Relaxed structures: Ca0.5Pb0.5TiO3/NaTa0.25Sb0.75O3 on LaAlO3(001)

Each layer is strained to the substrate's lattice, and an alloy is one ordered cell. In a superlattice, the layers' middles were held while the interfaces relaxed.

Bulk NaTa0.25Sb0.75O3, strained in its (001) plane, started from a⁻a⁻c⁺ tilts (NaTa0.25Sb0.75O3), relaxed in r2SCAN:
{"group": "P-1", "cell": {"a": 5.363, "b": 5.363, "c": 7.75, "alpha": 90.01, "beta": 90.12, "gamma": 90.0}, "sites": [["Na", "2i", 0.0347, 0.5027, 0.2489], ["Na", "2i", 0.4652, 0.0058, 0.7505], ["O", "2i", 0.0171, 0.9272, 0.7495], ["O", "2i", 0.1981, 0.3035, 0.5436], ["O", "2i", 0.2012, 0.3009, 0.9624], ["O", "2i", 0.2999, 0.7991, 0.0372], ["O", "2i", 0.3024, 0.8035, 0.4581], ["O", "2i", 0.4772, 0.4179, 0.2505], ["Sb", "1b", 0, 0, 0.5], ["Sb", "1e", 0.5, 0.5, 0], ["Sb", "1h", 0.5, 0.5, 0.5], ["Ta", "1a", 0, 0, 0]]}

Bulk NaTa0.25Sb0.75O3, strained in its (001) plane, started from a⁻a⁻c⁻ tilts (NaTa0.25Sb0.75O3), relaxed in r2SCAN:
{"group": "P-1", "cell": {"a": 5.363, "b": 5.363, "c": 7.825, "alpha": 90.3, "beta": 90.4, "gamma": 90.0}, "sites": [["Na", "2i", 0.0092, 0.5098, 0.755], ["Na", "2i", 0.4982, 0.9933, 0.7457], ["O", "2i", 0.0216, 0.95, 0.7495], ["O", "2i", 0.1933, 0.6928, 0.4602], ["O", "2i", 0.1959, 0.3055, 0.9872], ["O", "2i", 0.3035, 0.8018, 0.0347], ["O", "2i", 0.3099, 0.1903, 0.516], ["O", "2i", 0.4719, 0.5587, 0.7496], ["Sb", "1b", 0, 0, 0.5], ["Sb", "1e", 0.5, 0.5, 0], ["Sb", "1h", 0.5, 0.5, 0.5], ["Ta", "1a", 0, 0, 0]]}

A superlattice of the two layers (5 Ca, 13 Na, 72 O, 6 Pb, 10 Sb, 3 Ta and 11 Ti atoms), relaxed in r2SCAN:
120
Lattice="5.363 0 0 0 5.363 0 -0.0028 0.053 47.039" pbc="T T T"
O 4.217 3.849 0.186
O 3.758 1.092 0.328
Pb 5.343 2.574 2.012
O 2.452 2.821 1.966
O 0.281 5.32 2.018
Ca 2.694 5.214 2.055
O 3.783 1.118 3.767
O 4.175 3.867 3.909
Ti 0.062 5.32 3.929
O 1.145 1.551 4.047
Ti 2.707 2.618 4.021
O 1.585 4.264 4.214
Ca 2.77 0.033 5.974
O 5.155 0.131 5.979
O 2.83 2.49 5.96
Pb 0.041 2.694 5.971
O 1.585 4.266 7.721
O 1.148 1.533 7.946
Ti 2.681 2.681 7.946
O 4.215 3.83 7.946
Ti 0 5.363 7.946
O 3.778 1.097 8.171
Pb 5.33 2.648 9.933
O 2.546 2.883 9.933
O 0.202 5.227 9.933
Ca 2.619 5.301 9.933
O 3.778 1.097 11.694
O 1.148 1.533 11.919
Ti 2.682 2.682 11.919
O 4.215 3.83 11.919
Ti 0 5.363 11.919
O 1.585 4.266 12.144
Ca 2.744 0.062 13.906
O 5.161 0.136 13.906
O 2.817 2.48 13.906
Pb 0.033 2.715 13.906
O 1.578 4.272 15.653
O 1.135 1.545 15.859
Ti 2.689 2.66 15.879
O 4.199 3.843 15.895
Ti 0.018 5.352 15.875
O 3.769 1.102 16.106
Pb 5.327 2.639 17.846
O 0.216 5.255 17.847
O 2.524 2.86 17.854
Ca 2.629 5.288 17.867
O 3.83 1.151 19.563
Ti 2.657 2.702 19.82
O 4.169 3.86 19.763
Ti 5.331 5.373 19.81
O 1.181 1.483 19.869
O 1.505 4.19 20.004
Na 2.689 0.078 21.629
Pb 0.009 2.733 21.669
O 5.108 0.073 21.847
O 2.886 2.523 21.848
O 1.646 4.32 23.513
O 1.055 1.642 23.704
Sb 2.681 2.685 23.821
Ta 0.008 5.367 23.807
O 4.303 3.747 24.033
O 3.758 1.088 24.097
Na 2.684 5.209 25.738
O 0.374 0.044 25.76
Na 5.35 2.51 25.758
O 2.282 2.858 25.758
O 3.739 1.072 27.34
O 4.324 3.74 27.385
Sb 2.691 2.696 27.687
Sb 0.003 5.37 27.683
O 1.06 1.634 27.98
O 1.632 4.31 28.037
Na 2.672 0.205 29.625
O 3.128 2.563 29.611
Na 0.035 2.882 29.607
O 4.969 5.295 29.608
O 1.613 4.304 31.248
O 1.076 1.628 31.251
Sb 2.68 2.702 31.539
Ta -0.001 5.383 31.539
O 3.748 1.1 31.83
O 4.285 3.775 31.828
O 0.389 0.116 33.481
Na 5.33 2.519 33.472
O 2.24 2.829 33.48
Na 2.694 5.202 33.468
O 3.734 1.09 35.076
O 4.308 3.769 35.09
Sb 2.68 2.71 35.414
Sb -0.001 5.392 35.414
O 1.053 1.651 35.739
O 1.626 4.33 35.752
O 3.12 2.592 37.348
O 4.971 5.304 37.348
Na 2.666 0.219 37.36
Na 0.03 2.901 37.356
O 1.075 1.646 38.997
O 1.611 4.322 38.989
Sb 2.679 2.721 39.282
Ta -0.002 5.401 39.285
O 3.748 1.12 39.58
O 4.282 3.794 39.576
O 0.392 0.128 41.224
Na 5.324 2.539 41.222
O 2.233 2.857 41.218
Na 2.693 5.219 41.209
O 3.731 1.112 42.806
O 4.303 3.79 42.849
Sb 2.671 2.726 43.143
Sb -0.001 0.051 43.155
O 1.037 1.686 43.462
O 1.629 4.354 43.501
O 3.09 2.585 45.077
Na 0.017 2.907 45.127
O 4.992 5.358 45.088
Na 2.669 0.195 45.157
O 1.064 1.641 46.833
O 1.564 4.335 46.831
Ti 5.35 5.41 46.923
Sb 2.672 2.731 46.998
